Relaxed surfaces of Mn2SiO4 (Fddd)

Miller indices refer to the conventional cell with roughly a = 5.7 Å, b = 11.4 Å, c = 9.3 Å. A slab's termination, or an adsorbate's site, needn't be the most stable one. Unless it was free, the lattice is the bulk crystal's, which may come from another functional.

A (111) slab (12 Mn, 24 O and 6 Si atoms), relaxed in r2SCAN:
42
Lattice="5.5702 0 0 -1.5525 6.1409 0 0 0 27.3916" pbc="T T F"
Mn 3.289 5.518 7.472
O 2.911 0.144 7.829
O -0.694 4.422 7.943
O 2.009 3.884 8.074
O 0.122 1.077 8.152
Mn 2.151 1.927 8.352
Si 0.769 4.883 8.444
Si -0.3 1.332 9.692
O 3.94 2.263 9.887
Mn 4.077 4.28 10.087
O 0.574 4.993 10.093
O 1.096 1.934 10.322
O 3.293 6.117 10.531
Mn 2.771 0.611 11.094
Mn 1.031 3.457 11.697
O 4.425 4.208 12.301
O 2.705 2.13 12.563
O 1.634 5.171 12.685
Mn 3.743 6.067 12.871
O -0.142 1.977 12.986
Si 4.056 2.852 13.135
Si 1.241 5.414 14.256
O 1.422 0.148 14.405
Mn 1.555 2.198 14.521
O 3.664 3.094 14.706
O 2.592 6.135 14.829
O 0.873 4.057 15.09
Mn 4.266 4.808 15.694
Mn 4.079 1.514 16.298
O 2.004 2.148 16.861
O 0.184 0.19 17.07
O 4.724 3.272 17.299
Mn 1.22 3.986 17.304
O 1.357 6.003 17.504
Si 1.58 0.793 17.699
Si 4.529 3.382 18.947
Mn 4.699 0.197 19.039
O 1.158 1.047 19.24
O 3.288 4.381 19.318
O 0.421 3.843 19.449
O 3.939 1.981 19.563
Mn 2.008 2.747 19.919

A (101) slab (20 Mn, 40 O and 10 Si atoms), relaxed in r2SCAN:
70
Lattice="5.5702 0 0 0 11.2203 0 0 0 27.3834" pbc="T T F"
O 2.879 2.252 7.332
O 0.094 3.36 7.332
Mn 4.829 1.495 7.425
Mn 2.044 4.116 7.425
O 0.837 0.711 8.335
O 3.622 4.901 8.336
Si 2.324 1.302 8.548
Si 5.109 4.309 8.548
O 3.556 0.241 8.657
O 0.771 5.37 8.658
Mn 0.963 7.027 9.738
Mn 3.748 9.803 9.737
O 2.17 2.169 9.967
O 4.955 3.442 9.967
O 4.515 7.981 9.975
O 1.73 8.85 9.975
Mn 0.091 1.513 10.314
Mn 2.876 4.098 10.314
O 2.74 6.063 10.925
O 5.525 10.767 10.924
Si 4.045 7.02 11.189
Si 1.259 9.811 11.189
O 5.43 6.173 11.477
O 2.644 10.658 11.477
Mn 2.57 1.35 12.154
Mn 5.355 4.26 12.154
O 0.412 2.304 12.365
O 3.197 3.306 12.365
O 3.604 7.836 12.549
O 0.819 8.994 12.549
Mn 1.547 7.038 12.766
Mn 4.332 9.793 12.766
O 4.235 0.551 13.457
O 1.449 5.059 13.457
Si 0.024 1.424 13.692
Si 2.808 4.186 13.692
O 1.383 0.551 13.927
O 4.168 5.06 13.927
Mn 4.071 7.038 14.617
Mn 1.285 9.793 14.617
O 2.013 7.836 14.834
O 4.798 8.994 14.834
O 5.205 2.304 15.018
O 2.42 3.306 15.019
Mn 3.048 1.35 15.23
Mn 0.262 4.26 15.23
O 0.188 6.172 15.907
O 2.973 10.658 15.907
Si 1.573 7.02 16.194
Si 4.358 9.81 16.195
O 2.878 6.063 16.459
O 0.093 10.767 16.459
Mn 5.526 1.512 17.069
Mn 2.741 4.097 17.069
O 3.448 2.168 17.416
O 0.663 3.441 17.416
O 1.102 7.98 17.408
O 3.887 8.849 17.408
Mn 4.655 7.027 17.646
Mn 1.869 9.803 17.646
O 2.062 0.24 18.726
O 4.847 5.369 18.726
Si 3.293 1.301 18.835
Si 0.508 4.308 18.836
O 4.78 0.709 19.048
O 1.996 4.899 19.048
Mn 0.788 1.494 19.958
Mn 3.574 4.115 19.959
O 2.738 2.251 20.052
O 5.523 3.359 20.052
